Relaxed structures: Pnma Pt2Ge3(100) on Fm-3m YH2(110)

5 cells of Pt2Ge3(100) on 6 of YH2(110), with [001] along [1-1-2]; the film is strained by +4.7% and +2.5% in the plane and −3.3% along its normal. The learned potential PET-MAD placed the film on the substrate, for up to three pairs of terminations. DFT then relaxed up to 6 Å on each side of the interface, with the rest of the substrate held and the rest of the film rigid, and the same atoms of each slab alone.

The interface (60 Ge, 84 H, 40 Pt and 42 Y atoms), relaxed in r2SCAN+rVV10:
226
Lattice="3.671 5.1916 0 -14.6841 10.3832 0 0 0 40.32" pbc="T T F"
H -5.495 3.96 6.596
H -1.824 3.96 6.596
H 1.847 3.96 6.596
H -5.499 6.424 6.596
H -1.828 6.424 6.596
H 1.843 6.424 6.596
H -12.837 9.152 6.596
H -9.166 9.152 6.596
H -5.495 9.152 6.596
H -12.841 11.616 6.596
H -9.17 11.616 6.596
H -5.499 11.616 6.596
Y -7.331 5.189 6.909
Y -3.66 5.189 6.909
Y 0.011 5.189 6.909
Y -14.673 10.381 6.909
Y -11.002 10.381 6.909
Y -7.331 10.381 6.909
Y -1.831 2.595 8.51
Y -9.173 7.787 8.51
Y -5.502 7.787 8.51
Y -1.831 7.787 8.51
Y -12.844 12.979 8.51
Y -9.173 12.979 8.51
H 0.004 1.316 8.565
H -3.669 3.877 8.568
H 0.002 3.877 8.568
H -7.338 6.507 8.565
H -3.667 6.507 8.565
H 0.004 6.507 8.565
H -11.011 9.069 8.568
H -7.34 9.069 8.568
H -3.669 9.069 8.568
H -11.009 11.699 8.565
H -7.338 11.699 8.565
H -11.011 14.26 8.568
Y 0.001 -0.001 10.409
H -1.836 1.317 10.398
H -1.836 3.877 10.395
H 1.835 3.877 10.395
Y -7.341 5.191 10.409
Y -3.67 5.191 10.409
Y 0.001 5.191 10.409
H -9.178 6.508 10.398
H -5.507 6.508 10.398
H -1.836 6.508 10.398
H -9.178 9.068 10.395
H -5.507 9.068 10.395
H -1.836 9.068 10.395
Y -11.012 10.382 10.409
Y -7.341 10.382 10.409
H -12.849 11.7 10.398
H -9.178 11.7 10.398
H -9.178 14.26 10.395
H 0 1.298 12.23
Y -1.835 2.596 12.23
Y 1.836 2.596 12.23
H -3.671 3.894 12.23
H 0 3.894 12.23
H -7.342 6.489 12.23
H -3.671 6.489 12.23
H 0 6.489 12.23
Y -9.178 7.787 12.23
Y -5.506 7.787 12.23
Y -1.836 7.787 12.23
H -11.013 9.085 12.23
H -7.342 9.085 12.23
H -3.671 9.085 12.23
H -11.013 11.681 12.23
H -7.342 11.681 12.23
Y -9.178 12.979 12.23
H -11.013 14.277 12.23
H 1.844 3.942 14.032
Y -3.682 5.187 14.029
Y -0.028 5.193 14.048
Y -14.655 10.404 13.978
Y -11.024 10.371 14.01
H -1.847 3.905 14.087
Y -7.347 5.202 14.054
H -9.196 6.522 14.092
H -5.513 6.499 14.109
H -1.848 6.479 14.096
H 1.834 6.465 14.062
H -9.186 9.05 14.12
H -5.519 9.086 14.069
H -1.857 9.085 14.108
Y -7.349 10.384 14.06
H -12.832 11.696 14.082
H -9.186 11.689 14.096
H -9.157 14.238 14.112
H -10.942 14.299 15.689
H -0.025 1.274 15.845
H -11.048 9.088 15.825
H -11.1 11.642 15.797
H -7.384 11.71 15.817
Y -1.833 2.583 15.862
Y 1.896 2.69 15.867
H -3.653 3.932 15.877
H -0.074 3.888 15.935
H -7.306 6.529 15.854
H -3.682 6.542 15.881
H -7.372 9.099 15.916
H -3.668 9.082 15.905
H 0.043 6.416 15.995
Y -9.233 7.74 16.034
Y -1.791 7.742 15.971
Y -5.574 7.841 15.98
Y -9.18 12.896 16.093
H -5.529 10.741 16.382
H 1.778 4.766 16.627
H -9.167 10.498 16.583
H -12.892 9.449 17.179
H -5.515 4.115 17.348
H -5.568 6.325 17.389
H -12.908 11.573 17.386
H -10.999 13.155 17.391
H -1.757 6.219 17.531
H -1.816 4.032 17.555
Y -11.038 15.458 17.618
Y -3.797 5.302 17.733
H -5.456 9.078 17.743
Y -11.077 10.391 17.681
Y -3.679 10.369 17.789
Y -7.285 10.26 17.892
H -1.87 1.534 17.98
Y 0.114 5.052 17.976
Pt -10.879 7.821 18.642
Pt 1.277 2.075 18.801
Pt -2.323 3.047 18.865
Pt -8.212 7.715 18.865
Ge -3.358 7.841 19.433
Ge -9.366 12.198 19.38
Ge 2.498 3.993 19.99
Ge -6.186 7.191 20.093
Pt -5.854 4.713 20.32
Ge -0.01 6.897 20.292
Ge -9.532 9.446 20.287
Ge -5.666 11.159 20.3
Ge -0.301 2.927 20.428
Ge -12.003 11.11 20.415
Ge -3.299 4.838 20.51
Pt -4.818 8.951 21.234
Pt -7.972 11.206 21.291
Pt -10.639 13.06 21.345
Pt 0.817 4.92 21.44
Pt -2.158 6.961 21.393
Ge -1.281 1.58 22.314
Ge -7.205 5.778 22.298
Ge -10.122 7.93 22.308
Ge -13.055 9.906 22.335
Ge -4.253 3.669 22.454
Ge -6.878 9.357 22.82
Ge 1.943 3.092 22.934
Ge -1.113 5.169 23.016
Ge -4.035 7.266 23.021
Ge -9.833 11.376 23.048
Pt 0.597 1.156 23.941
Pt -8.212 7.443 23.902
Pt -2.301 3.187 23.975
Pt -5.347 5.36 23.977
Pt -11.205 9.489 23.983
Pt 1.291 5.331 24.204
Pt -1.645 7.407 24.204
Pt -4.582 9.484 24.204
Pt -7.519 11.56 24.204
Pt -10.456 13.637 24.204
Ge -0.052 3.429 25.21
Ge -2.989 5.506 25.21
Ge -5.926 7.583 25.21
Ge -8.862 9.659 25.21
Ge -11.799 11.736 25.21
Ge 3.17 4.878 25.838
Ge 0.233 6.955 25.838
Ge -2.704 9.031 25.838
Ge -5.641 11.108 25.838
Ge -8.578 13.185 25.838
Pt 0.895 1.646 26.796
Pt -2.042 3.722 26.796
Pt -4.979 5.799 26.796
Pt -7.916 7.876 26.796
Pt -10.853 9.952 26.796
Ge 2.243 3.544 27.766
Ge -0.694 5.621 27.766
Ge -3.631 7.697 27.766
Ge -6.568 9.774 27.766
Ge -9.505 11.851 27.766
Ge -1.061 1.985 28.314
Ge -3.998 4.061 28.314
Ge -6.934 6.138 28.314
Ge -9.871 8.214 28.314
Ge -12.808 10.291 28.314
Pt 1.263 5.278 29.271
Pt -1.674 7.354 29.271
Pt -4.611 9.431 29.271
Pt -7.548 11.508 29.271
Pt -10.484 13.584 29.271
Ge -0.125 3.314 30.25
Ge -3.061 5.39 30.25
Ge -5.998 7.467 30.25
Ge -8.935 9.544 30.25
Ge -11.872 11.62 30.25
Ge 3.246 4.963 30.863
Ge 0.309 7.04 30.863
Ge -2.628 9.116 30.863
Ge -5.564 11.193 30.863
Ge -8.501 13.27 30.863
Pt 0.907 1.656 31.935
Pt -2.03 3.732 31.935
Pt -4.967 5.809 31.935
Pt -7.904 7.886 31.935
Pt -10.84 9.962 31.935
Pt 0.904 4.761 32.111
Pt -2.032 6.838 32.111
Pt -4.969 8.915 32.111
Pt -7.906 10.991 32.111
Pt -10.843 13.068 32.111
Ge -1.376 1.538 33.009
Ge -4.312 3.614 33.009
Ge -7.249 5.691 33.009
Ge -10.186 7.768 33.009
Ge -13.123 9.844 33.009
Ge 1.962 3.144 33.708
Ge -0.975 5.221 33.708
Ge -3.912 7.297 33.708
Ge -6.849 9.374 33.708
Ge -9.785 11.451 33.708

The strained slab of Pnma Pt2Ge3(100) alone (60 Ge and 40 Pt atoms), relaxed in r2SCAN+rVV10:
100
Lattice="3.671 5.1916 0 -14.6841 10.3832 0 0 0 28" pbc="T T F"
Pt -2.384 3.299 6.673
Pt -11.172 9.513 6.673
Pt 0.525 1.162 6.783
Pt -5.264 5.285 6.78
Pt -8.342 7.463 6.78
Ge -0.017 6.587 7.236
Ge -8.864 12.842 7.236
Ge 2.905 4.527 7.625
Ge -2.901 8.658 7.585
Ge -5.949 10.815 7.586
Ge -0.424 2.994 8.011
Ge -3.248 5.043 8.046
Ge -6.299 7.086 8.006
Ge -9.241 9.282 8.048
Ge -12.114 11.261 8.009
Pt 0.847 4.956 8.925
Pt -1.825 6.891 8.925
Pt -4.946 9.001 8.928
Pt -7.974 11.24 8.925
Pt -10.69 13.113 8.924
Ge -1.345 1.668 9.935
Ge -4.226 3.721 9.94
Ge -10.164 7.92 9.941
Ge -13.059 9.952 9.934
Ge -7.206 5.805 9.955
Ge 1.904 3.113 10.516
Ge -3.955 7.245 10.548
Ge -6.931 9.349 10.549
Ge -1.039 5.163 10.645
Ge -9.867 11.404 10.645
Pt 0.545 1.191 11.559
Pt -2.387 3.257 11.59
Pt -5.311 5.333 11.567
Pt -8.282 7.434 11.567
Pt -11.215 9.499 11.59
Pt 1.284 5.351 11.798
Pt -1.653 7.428 11.798
Pt -4.59 9.505 11.798
Pt -7.526 11.581 11.798
Pt -10.463 13.658 11.798
Ge -0.059 3.45 12.805
Ge -2.996 5.527 12.805
Ge -5.933 7.604 12.805
Ge -8.87 9.68 12.805
Ge -11.806 11.757 12.805
Ge 3.162 4.899 13.432
Ge 0.225 6.976 13.432
Ge -2.711 9.052 13.432
Ge -5.648 11.129 13.432
Ge -8.585 13.206 13.432
Pt 0.887 1.667 14.39
Pt -2.05 3.743 14.39
Pt -4.986 5.82 14.39
Pt -7.923 7.897 14.39
Pt -10.86 9.973 14.39
Ge 2.235 3.565 15.36
Ge -0.701 5.642 15.36
Ge -3.638 7.718 15.36
Ge -6.575 9.795 15.36
Ge -9.512 11.872 15.36
Ge -1.068 2.006 15.908
Ge -4.005 4.082 15.908
Ge -6.942 6.159 15.908
Ge -9.879 8.235 15.908
Ge -12.815 10.312 15.908
Pt 1.256 5.299 16.866
Pt -1.681 7.375 16.866
Pt -4.618 9.452 16.866
Pt -7.555 11.528 16.866
Pt -10.492 13.605 16.866
Ge -0.132 3.335 17.845
Ge -3.069 5.411 17.845
Ge -6.005 7.488 17.845
Ge -8.942 9.565 17.845
Ge -11.879 11.641 17.845
Ge 3.239 4.984 18.458
Ge 0.302 7.06 18.458
Ge -2.635 9.137 18.458
Ge -5.572 11.214 18.458
Ge -8.508 13.29 18.458
Pt 0.899 1.676 19.53
Pt -2.037 3.753 19.53
Pt -4.974 5.83 19.53
Pt -7.911 7.906 19.53
Pt -10.848 9.983 19.53
Pt 0.897 4.782 19.705
Pt -2.04 6.859 19.705
Pt -4.976 8.936 19.705
Pt -7.913 11.012 19.705
Pt -10.85 13.089 19.705
Ge -1.383 1.559 20.603
Ge -4.32 3.635 20.603
Ge -7.257 5.712 20.603
Ge -10.194 7.788 20.603
Ge -13.13 9.865 20.603
Ge 1.955 3.165 21.303
Ge -0.982 5.242 21.303
Ge -3.919 7.318 21.303
Ge -6.856 9.395 21.303
Ge -9.793 11.472 21.303

The interface (60 Ge, 84 H, 40 Pt and 42 Y atoms), relaxed in r2SCAN+rVV10:
226
Lattice="3.671 5.1916 0 -14.6841 10.3832 0 0 0 40.32" pbc="T T F"
H -5.495 3.96 6.543
H -1.824 3.96 6.543
H 1.847 3.96 6.543
H -5.499 6.424 6.542
H -1.828 6.424 6.542
H 1.843 6.424 6.542
H -12.837 9.152 6.543
H -9.166 9.152 6.543
H -5.495 9.152 6.543
H -12.841 11.616 6.542
H -9.17 11.616 6.542
H -5.499 11.616 6.542
Y -7.331 5.189 6.855
Y -3.66 5.189 6.855
Y 0.011 5.189 6.855
Y -14.673 10.381 6.855
Y -11.002 10.381 6.855
Y -7.331 10.381 6.855
H 0.004 1.316 8.511
Y -1.831 2.595 8.457
H -3.669 3.877 8.515
H 0.002 3.877 8.515
H -7.338 6.507 8.511
H -3.667 6.507 8.511
H 0.004 6.507 8.511
Y -9.173 7.787 8.457
Y -5.502 7.787 8.457
Y -1.831 7.787 8.457
H -11.011 9.069 8.515
H -7.34 9.069 8.515
H -3.669 9.069 8.515
H -11.009 11.699 8.511
H -7.338 11.699 8.511
Y -12.844 12.979 8.457
Y -9.173 12.979 8.457
H -11.011 14.26 8.515
H -1.836 1.317 10.344
H -1.836 3.877 10.341
H 1.835 3.877 10.341
H -9.178 6.508 10.344
H -5.507 6.508 10.344
H -1.836 6.508 10.344
H -9.178 9.068 10.341
H -5.507 9.068 10.341
H -1.836 9.068 10.341
H -12.849 11.7 10.344
H -9.178 11.7 10.344
H -9.178 14.26 10.341
Y 0.001 -0.001 10.356
Y -7.341 5.191 10.356
Y -3.67 5.191 10.356
Y 0.001 5.191 10.356
Y -11.012 10.382 10.356
Y -7.341 10.382 10.356
H 0 1.298 12.177
Y -1.835 2.596 12.177
Y 1.836 2.596 12.177
H -3.671 3.894 12.177
H 0 3.894 12.177
H -7.342 6.489 12.177
H -3.671 6.489 12.177
H 0 6.489 12.177
Y -9.178 7.787 12.177
Y -5.506 7.787 12.177
Y -1.836 7.787 12.177
H -11.013 9.085 12.177
H -7.342 9.085 12.177
H -3.671 9.085 12.177
H -11.013 11.681 12.177
H -7.342 11.681 12.177
Y -9.178 12.979 12.177
H -11.013 14.277 12.177
Y 0.003 0.01 13.975
H -1.842 3.907 14
H 1.841 3.905 14.037
Y -3.687 5.173 13.96
Y -0.014 5.189 13.989
H -1.851 6.473 14.019
H 1.832 6.46 14.011
H -9.171 6.552 13.986
H -5.513 9.009 13.978
H -12.843 9.118 13.983
H -9.156 9.109 14.031
H -1.864 9.08 14.045
Y -10.996 10.397 13.961
Y -3.724 10.372 14.035
H -12.845 11.69 14.003
H -9.157 11.666 14.011
H -5.53 6.498 14.077
Y -7.301 10.394 14.054
Y -1.802 2.596 15.824
H -3.679 3.814 15.756
H -3.665 6.46 15.789
H -7.325 6.62 15.807
H -3.573 9.027 15.837
H -11.043 9.096 15.821
H -5.329 10.222 15.757
H -10.971 11.707 15.804
Y -9.205 12.992 15.799
H -0.039 1.318 15.855
H 0.008 3.895 15.875
H 0.051 6.444 15.885
Y -1.832 7.704 15.928
Y -9.193 7.834 15.898
H -7.378 9.121 15.88
H -7.387 11.729 15.92
Y -12.841 12.974 15.868
H -10.989 14.291 15.867
Y -5.507 7.85 15.952
H -12.883 10.824 16.421
H 1.881 4.36 17.059
H -5.497 6.134 17.15
H -1.784 6.205 17.418
H -9.237 9.347 17.413
H -1.717 3.941 17.515
H -5.574 4.003 17.466
H -9.353 11.717 17.509
H -1.755 1.314 17.56
Y -3.625 5.026 17.569
Y -7.385 5.266 17.562
Y -11.091 10.388 17.611
H -5.56 11.625 17.575
H -9.185 14.172 17.712
Y 0.103 5.246 17.825
Y -14.637 10.378 17.769
Y -7.573 10.657 17.94
Ge -6.325 8.322 18.918
Ge -12.616 12.724 18.903
Ge -3.805 7.507 19.008
Ge -0.468 8.032 19.562
Ge -9.795 7.233 19.752
Ge -9.389 13.959 20.002
Ge 2.188 5.737 20.067
Ge -9.671 10.453 20.091
Ge -3.416 9.892 20.24
Ge -1.205 4.171 20.319
Pt -3.414 5.178 20.349
Pt 0.279 2.212 20.612
Pt -12.024 10.942 20.613
Pt -8.08 8.656 20.699
Pt -5.722 6.774 20.784
Pt -5.747 10.162 20.984
Pt -11.682 13.928 20.969
Pt 0.035 6.138 21.072
Pt -2.485 7.759 21.137
Pt -8.218 12.088 21.059
Ge -10.779 8.848 22.075
Ge -2.103 2.55 22.161
Ge -5.03 4.534 22.16
Ge -8.002 6.615 22.169
Ge -14.035 10.589 22.197
Ge 1.144 4.242 22.594
Ge -4.603 8.329 22.583
Ge -10.363 12.389 22.579
Ge -7.511 10.388 22.768
Ge -1.668 6.209 22.872
Pt -0.09 2.225 23.593
Pt -5.962 6.374 23.612
Pt -8.87 8.49 23.63
Pt -11.837 10.561 23.569
Pt -3.037 4.331 23.666
Ge 2.241 5.536 24.592
Ge -0.695 7.613 24.592
Ge -3.632 9.689 24.592
Ge -6.569 11.766 24.592
Ge -9.506 13.843 24.592
Ge -1.061 3.979 25.137
Ge -3.998 6.056 25.137
Ge -6.935 8.132 25.137
Ge -9.871 10.209 25.137
Ge -12.808 12.286 25.137
Pt 0.29 5.875 26.108
Pt -2.647 7.952 26.108
Pt -5.584 10.029 26.108
Pt -8.521 12.105 26.108
Pt -11.458 14.182 26.108
Ge -1.981 2.639 27.066
Ge -4.918 4.716 27.066
Ge -7.855 6.793 27.066
Ge -10.791 8.869 27.066
Ge -13.728 10.946 27.066
Ge 1.235 4.086 27.694
Ge -1.702 6.162 27.694
Ge -4.639 8.239 27.694
Ge -7.576 10.316 27.694
Ge -10.513 12.392 27.694
Pt -0.106 2.183 28.699
Pt -3.043 4.26 28.699
Pt -5.98 6.337 28.699
Pt -8.917 8.414 28.699
Pt -11.853 10.49 28.699
Pt 0.628 6.354 28.946
Pt -2.309 8.43 28.946
Pt -5.245 10.507 28.946
Pt -8.182 12.583 28.946
Pt -11.119 14.66 28.946
Ge -0.723 4.428 29.914
Ge -3.659 6.505 29.914
Ge -6.596 8.582 29.914
Ge -9.533 10.658 29.914
Ge -12.47 12.735 29.914
Ge 2.501 5.882 30.559
Ge -0.436 7.959 30.559
Ge -3.373 10.035 30.559
Ge -6.309 12.112 30.559
Ge -9.246 14.189 30.559
Pt 0.225 2.663 31.563
Pt -2.711 4.739 31.563
Pt -5.648 6.816 31.563
Pt -8.585 8.892 31.563
Pt -11.522 10.969 31.563
Ge 1.567 4.559 32.489
Ge -1.37 6.636 32.489
Ge -4.307 8.712 32.489
Ge -7.243 10.789 32.489
Ge -10.18 12.866 32.489
Ge -1.717 3.029 33.054
Ge -4.654 5.106 33.054
Ge -7.591 7.183 33.054
Ge -10.528 9.259 33.054
Ge -13.465 11.336 33.054
Pt 0.643 6.366 33.738
Pt -2.294 8.442 33.738
Pt -5.231 10.519 33.738
Pt -8.167 12.596 33.738
Pt -11.104 14.672 33.738

The strained slab of Pnma Pt2Ge3(100) alone (60 Ge and 40 Pt atoms), relaxed in r2SCAN+rVV10:
100
Lattice="3.671 5.1916 0 -14.6841 10.3832 0 0 0 28" pbc="T T F"
Ge -0.814 4.306 6.673
Ge -3.751 6.38 6.676
Ge -6.689 8.457 6.676
Ge -9.623 10.535 6.673
Ge -12.562 12.609 6.678
Ge 2.527 5.915 7.49
Ge -0.409 7.992 7.49
Ge -3.346 10.068 7.489
Ge -6.283 12.145 7.49
Ge -9.22 14.221 7.49
Pt 0.269 2.725 8.307
Pt -2.664 4.799 8.306
Pt -5.602 6.877 8.307
Pt -8.541 8.955 8.306
Pt -11.473 11.028 8.307
Pt 0.229 5.78 8.502
Pt -2.707 7.857 8.501
Pt -5.644 9.934 8.501
Pt -8.581 12.01 8.502
Pt -11.517 14.087 8.501
Ge -2.085 2.507 9.607
Ge -5.021 4.585 9.605
Ge -7.958 6.662 9.605
Ge -10.895 8.737 9.607
Ge -13.831 10.816 9.604
Ge 1.272 4.139 10.203
Ge -1.666 6.216 10.203
Ge -4.602 8.293 10.203
Ge -7.539 10.369 10.203
Ge -10.476 12.446 10.203
Pt -0.095 2.207 11.179
Pt -3.032 4.284 11.179
Pt -5.969 6.361 11.179
Pt -8.906 8.437 11.179
Pt -11.843 10.514 11.179
Ge 2.239 5.515 12.123
Ge -0.697 7.591 12.123
Ge -3.634 9.668 12.123
Ge -6.571 11.745 12.123
Ge -9.508 13.821 12.123
Ge -1.063 3.958 12.669
Ge -4 6.034 12.669
Ge -6.937 8.111 12.669
Ge -9.873 10.187 12.669
Ge -12.81 12.264 12.669
Pt 0.287 5.854 13.639
Pt -2.649 7.93 13.639
Pt -5.586 10.007 13.639
Pt -8.523 12.084 13.639
Pt -11.46 14.16 13.639
Ge -1.983 2.618 14.597
Ge -4.92 4.694 14.597
Ge -7.857 6.771 14.597
Ge -10.794 8.848 14.597
Ge -13.73 10.924 14.597
Ge 1.233 4.064 15.225
Ge -1.704 6.141 15.225
Ge -4.641 8.217 15.225
Ge -7.578 10.294 15.225
Ge -10.515 12.371 15.225
Pt -0.108 2.162 16.23
Pt -3.045 4.239 16.23
Pt -5.982 6.315 16.23
Pt -8.919 8.392 16.23
Pt -11.855 10.468 16.23
Pt 0.626 6.332 16.477
Pt -2.311 8.409 16.477
Pt -5.247 10.485 16.477
Pt -8.184 12.562 16.477
Pt -11.121 14.638 16.477
Ge -0.725 4.407 17.445
Ge -3.662 6.484 17.445
Ge -6.598 8.56 17.445
Ge -9.535 10.637 17.445
Ge -12.472 12.713 17.445
Ge 2.499 5.861 18.09
Ge -0.438 7.937 18.09
Ge -3.375 10.014 18.09
Ge -6.311 12.09 18.09
Ge -9.248 14.167 18.09
Pt 0.223 2.641 19.094
Pt -2.713 4.718 19.094
Pt -5.65 6.794 19.094
Pt -8.587 8.871 19.094
Pt -11.524 10.947 19.094
Ge 1.565 4.537 20.02
Ge -1.372 6.614 20.02
Ge -4.309 8.691 20.02
Ge -7.246 10.767 20.02
Ge -10.182 12.844 20.02
Ge -1.719 3.008 20.585
Ge -4.656 5.084 20.585
Ge -7.593 7.161 20.585
Ge -10.53 9.238 20.585
Ge -13.467 11.314 20.585
Pt 0.641 6.344 21.269
Pt -2.296 8.421 21.269
Pt -5.233 10.497 21.269
Pt -8.169 12.574 21.269
Pt -11.106 14.651 21.269
